Relaxed structures from a DFT study of CH2CHC adsorbed on Co(0001)

They can include metastable forms and reference structures, such as a clean host or a free molecule. Learned potentials proposed many of the starting structures, and made any amorphous part.

A slab (C3Co64H3, net moment 102.4 μB), relaxed in rev-vdW-DF2 with the first 32 atoms held:
70
Lattice="9.913 0 0 -4.9565 8.5849 0 0 0 22.5" pbc="T T F"
Co 0 1.431 6
Co 2.478 1.431 6
Co 4.957 1.431 6
Co 7.435 1.431 6
Co -1.239 3.577 6
Co 1.239 3.577 6
Co 3.717 3.577 6
Co 6.196 3.577 6
Co -2.478 5.723 6
Co 0 5.723 6
Co 2.478 5.723 6
Co 4.957 5.723 6
Co -3.717 7.87 6
Co -1.239 7.87 6
Co 1.239 7.87 6
Co 3.717 7.87 6
Co 1.239 0.715 8.001
Co 3.717 0.715 8.001
Co 6.196 0.715 8.001
Co 8.674 0.715 8.001
Co 0 2.862 8.001
Co 2.478 2.862 8.001
Co 4.957 2.862 8.001
Co 7.435 2.862 8.001
Co -1.239 5.008 8.001
Co 1.239 5.008 8.001
Co 3.717 5.008 8.001
Co 6.196 5.008 8.001
Co -2.478 7.154 8.001
Co 0 7.154 8.001
Co 2.478 7.154 8.001
Co 4.957 7.154 8.001
Co 0.008 1.427 10.036
Co 2.486 1.425 10.038
Co 4.959 1.431 10.049
Co 7.434 1.421 10.041
Co -1.235 3.574 10.032
Co 1.244 3.572 10.038
Co 3.728 3.575 10.043
Co 6.195 3.575 10.042
Co -2.467 5.725 10.032
Co 0.017 5.714 10.021
Co 2.479 5.72 10.036
Co 4.962 5.723 10.033
Co -3.711 7.864 10.035
Co 1.247 7.872 10.039
Co 3.718 7.865 10.037
Co -1.225 7.878 10.055
Co 1.24 0.706 11.974
Co 3.693 0.733 12.015
Co 8.699 0.722 11.966
Co 0 2.86 11.976
Co 2.466 2.876 11.965
Co 4.957 2.885 12.012
Co 7.462 2.884 11.963
Co -1.234 5.011 11.969
Co 1.246 4.983 11.986
Co 3.724 5.011 11.972
Co 6.202 5.016 11.97
Co -0.024 7.092 12.012
Co 2.526 7.118 12.044
Co -2.468 7.152 11.974
Co 4.958 7.153 11.975
Co 6.202 0.787 12.06
C 1.241 7.788 13.193
C 4.98 1.224 13.756
H 3.978 0.706 13.877
C 6.116 0.349 14.022
H 4.973 2.187 14.292
H 6.898 0.634 14.733

A slab (C3Co64H3, net moment 102.2 μB), relaxed in rev-vdW-DF2 with the first 32 atoms held:
70
Lattice="9.913 0 0 -4.9565 8.5849 0 0 0 22.5" pbc="T T F"
Co 0 1.431 6
Co 2.478 1.431 6
Co 4.957 1.431 6
Co 7.435 1.431 6
Co -1.239 3.577 6
Co 1.239 3.577 6
Co 3.717 3.577 6
Co 6.196 3.577 6
Co -2.478 5.723 6
Co 0 5.723 6
Co 2.478 5.723 6
Co 4.957 5.723 6
Co -3.717 7.87 6
Co -1.239 7.87 6
Co 1.239 7.87 6
Co 3.717 7.87 6
Co 1.239 0.715 8.001
Co 3.717 0.715 8.001
Co 6.196 0.715 8.001
Co 8.674 0.715 8.001
Co 0 2.862 8.001
Co 2.478 2.862 8.001
Co 4.957 2.862 8.001
Co 7.435 2.862 8.001
Co -1.239 5.008 8.001
Co 1.239 5.008 8.001
Co 3.717 5.008 8.001
Co 6.196 5.008 8.001
Co -2.478 7.154 8.001
Co 0 7.154 8.001
Co 2.478 7.154 8.001
Co 4.957 7.154 8.001
Co 0.001 1.422 10.035
Co 2.48 1.422 10.035
Co 4.962 1.43 10.035
Co 7.437 1.429 10.039
Co -1.231 3.577 10.042
Co 1.247 3.57 10.033
Co 3.72 3.575 10.036
Co 6.199 3.578 10.037
Co -2.472 5.717 10.048
Co 0.005 5.714 10.041
Co 2.49 5.722 10.033
Co -3.707 7.866 10.036
Co -1.243 7.862 10.04
Co 1.243 7.866 10.033
Co 3.721 7.88 10.022
Co 4.975 5.721 10.051
Co 3.739 0.725 11.963
Co 6.196 0.711 11.976
Co 8.658 0.727 11.986
Co 1.235 0.769 12.041
Co 7.442 2.839 11.965
Co 0.008 2.858 11.973
Co 2.482 2.854 11.974
Co 4.952 2.861 11.974
Co -1.214 4.994 12.008
Co 1.253 5.001 11.969
Co 3.723 5.011 11.973
Co 6.201 4.973 12.013
Co 0.035 7.159 11.964
Co 2.485 7.151 11.973
Co 4.892 7.151 12.006
Co -2.416 7.118 12.061
C -3.799 7.912 13.189
C -2.652 5.853 13.76
H 6.312 5.244 13.875
C -2.844 7.274 14.02
H -1.823 5.365 14.296
H -2.207 7.816 14.727

A slab (C3Co64H3, net moment 102.3 μB), relaxed in rev-vdW-DF2 with the first 32 atoms held:
70
Lattice="9.913 0 0 -4.9565 8.5849 0 0 0 22.5" pbc="T T F"
Co 0 1.431 6
Co 2.478 1.431 6
Co 4.957 1.431 6
Co 7.435 1.431 6
Co -1.239 3.577 6
Co 1.239 3.577 6
Co 3.717 3.577 6
Co 6.196 3.577 6
Co -2.478 5.723 6
Co 0 5.723 6
Co 2.478 5.723 6
Co 4.957 5.723 6
Co -3.717 7.87 6
Co -1.239 7.87 6
Co 1.239 7.87 6
Co 3.717 7.87 6
Co 1.239 0.715 8.001
Co 3.717 0.715 8.001
Co 6.196 0.715 8.001
Co 8.674 0.715 8.001
Co 0 2.862 8.001
Co 2.478 2.862 8.001
Co 4.957 2.862 8.001
Co 7.435 2.862 8.001
Co -1.239 5.008 8.001
Co 1.239 5.008 8.001
Co 3.717 5.008 8.001
Co 6.196 5.008 8.001
Co -2.478 7.154 8.001
Co 0 7.154 8.001
Co 2.478 7.154 8.001
Co 4.957 7.154 8.001
Co 0.006 1.425 10.038
Co 2.485 1.427 10.034
Co 4.968 1.43 10.042
Co 7.435 1.429 10.042
Co -1.226 3.576 10.035
Co 1.235 3.567 10.022
Co 3.719 3.578 10.032
Co 6.204 3.577 10.034
Co -2.466 5.719 10.037
Co 0.004 5.727 10.038
Co 4.963 5.719 10.035
Co -3.713 7.866 10.037
Co -1.227 7.861 10.041
Co 1.247 7.87 10.047
Co 3.722 7.864 10.037
Co 2.479 5.73 10.052
Co 1.247 0.713 11.977
Co 3.698 0.737 11.966
Co 6.2 0.742 12.009
Co 8.694 0.728 11.964
Co 0.002 2.836 11.984
Co 2.482 2.864 11.973
Co 4.958 2.87 11.97
Co 7.439 2.867 11.972
Co 1.275 4.947 12.008
Co -1.273 4.972 12.045
Co 3.717 5.005 11.973
Co 6.206 5.008 11.975
Co 4.963 7.144 11.975
Co -2.495 7.162 11.964
Co 2.509 7.17 12.012
Co 0.005 7.225 12.06
C 0.01 5.639 13.195
C 1.217 7.665 13.757
H 2.221 7.153 13.874
C 0.083 6.789 14.02
H 6.179 0.045 14.289
H -0.705 7.075 14.725

A slab (C3Co64H3, net moment 102.2 μB), relaxed in rev-vdW-DF2 with the first 32 atoms held:
70
Lattice="9.913 0 0 -4.9565 8.5849 0 0 0 22.5" pbc="T T F"
Co 0 1.431 6
Co 2.478 1.431 6
Co 4.957 1.431 6
Co 7.435 1.431 6
Co -1.239 3.577 6
Co 1.239 3.577 6
Co 3.717 3.577 6
Co 6.196 3.577 6
Co -2.478 5.723 6
Co 0 5.723 6
Co 2.478 5.723 6
Co 4.957 5.723 6
Co -3.717 7.87 6
Co -1.239 7.87 6
Co 1.239 7.87 6
Co 3.717 7.87 6
Co 1.239 0.715 8.001
Co 3.717 0.715 8.001
Co 6.196 0.715 8.001
Co 8.674 0.715 8.001
Co 0 2.862 8.001
Co 2.478 2.862 8.001
Co 4.957 2.862 8.001
Co 7.435 2.862 8.001
Co -1.239 5.008 8.001
Co 1.239 5.008 8.001
Co 3.717 5.008 8.001
Co 6.196 5.008 8.001
Co -2.478 7.154 8.001
Co 0 7.154 8.001
Co 2.478 7.154 8.001
Co 4.957 7.154 8.001
Co 0.008 1.429 10.048
Co 2.482 1.424 10.034
Co 7.443 1.434 10.016
Co -1.237 3.576 10.039
Co 1.242 3.575 10.035
Co 3.722 3.571 10.026
Co 6.202 3.574 10.034
Co -2.47 5.728 10.039
Co 0.004 5.714 10.008
Co 2.485 5.719 10.031
Co 4.965 5.718 10.031
Co -3.708 7.869 10.042
Co 1.25 7.872 10.037
Co 3.726 7.872 10.026
Co 4.96 1.419 10.055
Co -1.231 7.862 10.062
Co 1.22 0.723 12.003
Co 8.669 0.712 11.971
Co -0.006 2.872 11.978
Co 2.471 2.895 11.959
Co 4.963 2.877 11.971
Co 7.431 2.855 11.973
Co -1.225 5.025 11.965
Co 1.241 5.016 11.972
Co 3.725 5.002 11.966
Co 6.2 5.005 11.969
Co -2.507 7.145 12.02
Co 0.06 7.136 12.02
Co 2.505 7.141 11.977
Co 4.938 7.14 11.956
Co 6.235 0.707 12.058
Co 3.66 0.753 12.067
C 0.071 8.548 13.245
C -2.301 8.494 13.756
H -2.34 7.367 13.881
C 3.974 0.47 14.039
H 1.809 0.375 14.287
H 4.1 1.297 14.746

A slab (C3Co64H3, net moment 102.2 μB), relaxed in rev-vdW-DF2 with the first 32 atoms held:
70
Lattice="9.913 0 0 -4.9565 8.5849 0 0 0 22.5" pbc="T T F"
Co 0 1.431 6
Co 2.478 1.431 6
Co 4.957 1.431 6
Co 7.435 1.431 6
Co -1.239 3.577 6
Co 1.239 3.577 6
Co 3.717 3.577 6
Co 6.196 3.577 6
Co -2.478 5.723 6
Co 0 5.723 6
Co 2.478 5.723 6
Co 4.957 5.723 6
Co -3.717 7.87 6
Co -1.239 7.87 6
Co 1.239 7.87 6
Co 3.717 7.87 6
Co 1.239 0.715 8.001
Co 3.717 0.715 8.001
Co 6.196 0.715 8.001
Co 8.674 0.715 8.001
Co 0 2.862 8.001
Co 2.478 2.862 8.001
Co 4.957 2.862 8.001
Co 7.435 2.862 8.001
Co -1.239 5.008 8.001
Co 1.239 5.008 8.001
Co 3.717 5.008 8.001
Co 6.196 5.008 8.001
Co -2.478 7.154 8.001
Co 0 7.154 8.001
Co 2.478 7.154 8.001
Co 4.957 7.154 8.001
Co 2.488 1.433 10.037
Co 4.964 1.432 10.026
Co 7.444 1.43 10.042
Co -1.237 3.57 10.033
Co 3.725 3.579 10.016
Co 6.203 3.574 10.048
Co -2.476 5.721 10.035
Co 0.004 5.717 10.026
Co 2.485 5.719 10.034
Co 4.958 5.722 10.039
Co -3.714 7.86 10.008
Co -1.233 7.865 10.031
Co 1.247 7.864 10.031
Co 3.725 7.874 10.039
Co 0.007 1.423 10.062
Co 1.242 3.565 10.055
Co 1.298 0.697 12.02
Co 3.743 0.702 11.977
Co 6.176 0.701 11.956
Co 8.645 0.706 12.02
Co 4.95 2.858 11.971
Co 7.415 2.868 12.003
Co -1.247 5.041 11.959
Co 1.245 5.022 11.971
Co 3.712 5 11.973
Co 6.189 5.017 11.978
Co 0.007 7.148 11.966
Co -2.477 7.162 11.972
Co 2.482 7.15 11.969
Co 4.97 7.17 11.965
Co -0.059 2.898 12.066
Co 2.516 2.852 12.059
C 1.306 2.108 13.245
C -1.068 2.053 13.753
H 8.807 0.925 13.878
C 0.251 2.613 14.037
H 7.999 2.517 14.286
H 0.374 3.439 14.746
